Relaxed point defects in Sr3Pt2 (R-3)

Each is one defect in a periodic cell, named by the atoms that it adds and removes. Nearby atoms may have rearranged, and its site needn't be the most stable one. Unless it was free, the lattice is the bulk crystal's, which may come from another functional.

One Sr vacancy (Pt24Sr35), relaxed in r2SCAN+rVV10:
59
Lattice="0 10.6854 5.8922 9.2538 -5.3427 5.8922 9.2538 5.3427 -5.8922" pbc="T T T"
Sr 9.254 5.343 -2.693
Pt 8.373 2.521 -1.814
Pt 12.138 5.991 -1.814
Pt 7.25 7.516 -1.814
Sr 11.52 2.583 -1.264
Sr 5.73 4.76 -1.264
Sr 10.511 8.685 -1.264
Sr 9.254 0 0
Sr 4.627 8.014 0
Sr 3.161 -0.564 1.189
Sr 17.415 3.019 1.189
Sr 7.185 13.573 1.189
Sr 12.603 -0.649 1.345
Sr 8.161 3.24 1.262
Sr 2.39 5.438 1.345
Sr 11.621 5.447 1.262
Sr 7.979 7.341 1.262
Sr 12.768 11.239 1.345
Pt 6.669 0.501 1.743
Pt 14.739 5.525 1.743
Pt 6.353 10.002 1.743
Pt 10.962 2.053 1.793
Pt 5.551 5.508 1.793
Pt 11.248 8.467 1.793
Pt 15.684 0.442 1.875
Pt 1.795 2.224 1.875
Pt 10.283 13.362 1.875
Sr 4.675 2.678 2.354
Sr 13.851 2.71 2.354
Sr 9.235 10.641 2.354
Sr 9.272 0.045 3.538
Sr 4.656 7.976 3.538
Sr 13.833 8.008 3.538
Pt 8.225 -2.676 4.017
Pt 16.713 8.461 4.017
Pt 2.823 10.243 4.017
Pt 12.154 0.683 4.149
Pt 7.259 2.218 4.1
Pt 3.768 5.16 4.149
Pt 12.957 5.178 4.1
Pt 7.545 8.632 4.1
Pt 11.839 10.184 4.149
Sr 5.74 -0.554 4.547
Sr 16.117 5.248 4.547
Sr 5.904 11.334 4.547
Sr 10.528 3.345 4.63
Sr 6.886 5.238 4.63
Sr 10.347 7.445 4.63
Sr 11.322 -2.887 4.703
Sr 1.092 7.666 4.703
Sr 15.347 11.249 4.703
Sr 4.627 2.671 5.892
Sr 7.997 2 7.157
Sr 12.777 5.925 7.157
Sr 6.987 8.103 7.157
Pt 11.258 3.169 7.706
Pt 6.37 4.694 7.706
Pt 10.134 8.165 7.706
Sr 9.254 5.343 8.585

One Pt vacancy (Pt23Sr36), relaxed in r2SCAN+rVV10:
59
Lattice="0 10.6854 5.8922 9.2538 -5.3427 5.8922 9.2538 5.3427 -5.8922" pbc="T T T"
Sr 9.276 5.349 -2.345
Pt 8.357 2.498 -1.807
Pt 12.182 6.032 -1.801
Pt 7.233 7.51 -1.726
Sr 5.777 4.749 -1.428
Sr 11.5 2.551 -1.297
Sr 10.527 8.667 -1.296
Sr 0.015 0.018 -0.002
Sr 13.873 8.023 0.005
Sr 12.601 -0.662 1.283
Sr 3.362 -0.615 1.299
Sr 8.273 3.119 1.254
Sr 17.388 3.221 1.297
Sr 2.296 5.447 1.327
Sr 11.67 5.436 1.284
Sr 8.091 7.413 1.284
Sr 12.754 11.256 1.318
Sr 7.034 13.452 1.258
Pt 15.897 0.457 1.748
Pt 6.628 0.496 1.779
Pt 11.011 1.973 1.794
Pt 1.738 2.068 1.789
Pt 14.786 5.512 1.779
Pt 11.231 8.479 1.785
Pt 6.343 9.977 1.801
Pt 10.165 13.539 1.783
Sr 13.897 2.656 2.348
Sr 9.246 10.703 2.345
Sr 4.644 2.764 2.355
Sr 9.257 0.001 3.55
Sr 13.881 8.007 3.546
Sr 4.568 8.037 3.598
Pt 8.364 -2.834 4.108
Pt 7.233 2.257 4.068
Pt 12.986 5.161 4.112
Pt 7.5 8.576 4.083
Pt 16.785 8.667 4.094
Pt 2.616 10.239 4.119
Pt 11.856 10.189 4.095
Pt 12.199 0.603 4.168
Pt 3.642 5.205 4.179
Sr 11.507 -2.743 4.613
Sr 5.739 -0.527 4.59
Sr 10.533 3.312 4.588
Sr 16.123 5.23 4.594
Sr 6.821 5.271 4.629
Sr 10.363 7.426 4.599
Sr 1.091 7.479 4.604
Sr 5.918 11.336 4.598
Sr 15.169 11.339 4.591
Sr 13.859 2.714 5.874
Sr 9.264 10.622 5.877
Sr 7.96 2.04 7.17
Sr 12.782 5.896 7.198
Sr 7.008 8.115 7.193
Pt 11.276 3.139 7.671
Pt 6.335 4.712 7.671
Pt 10.152 8.175 7.679
Sr 9.257 5.347 8.236
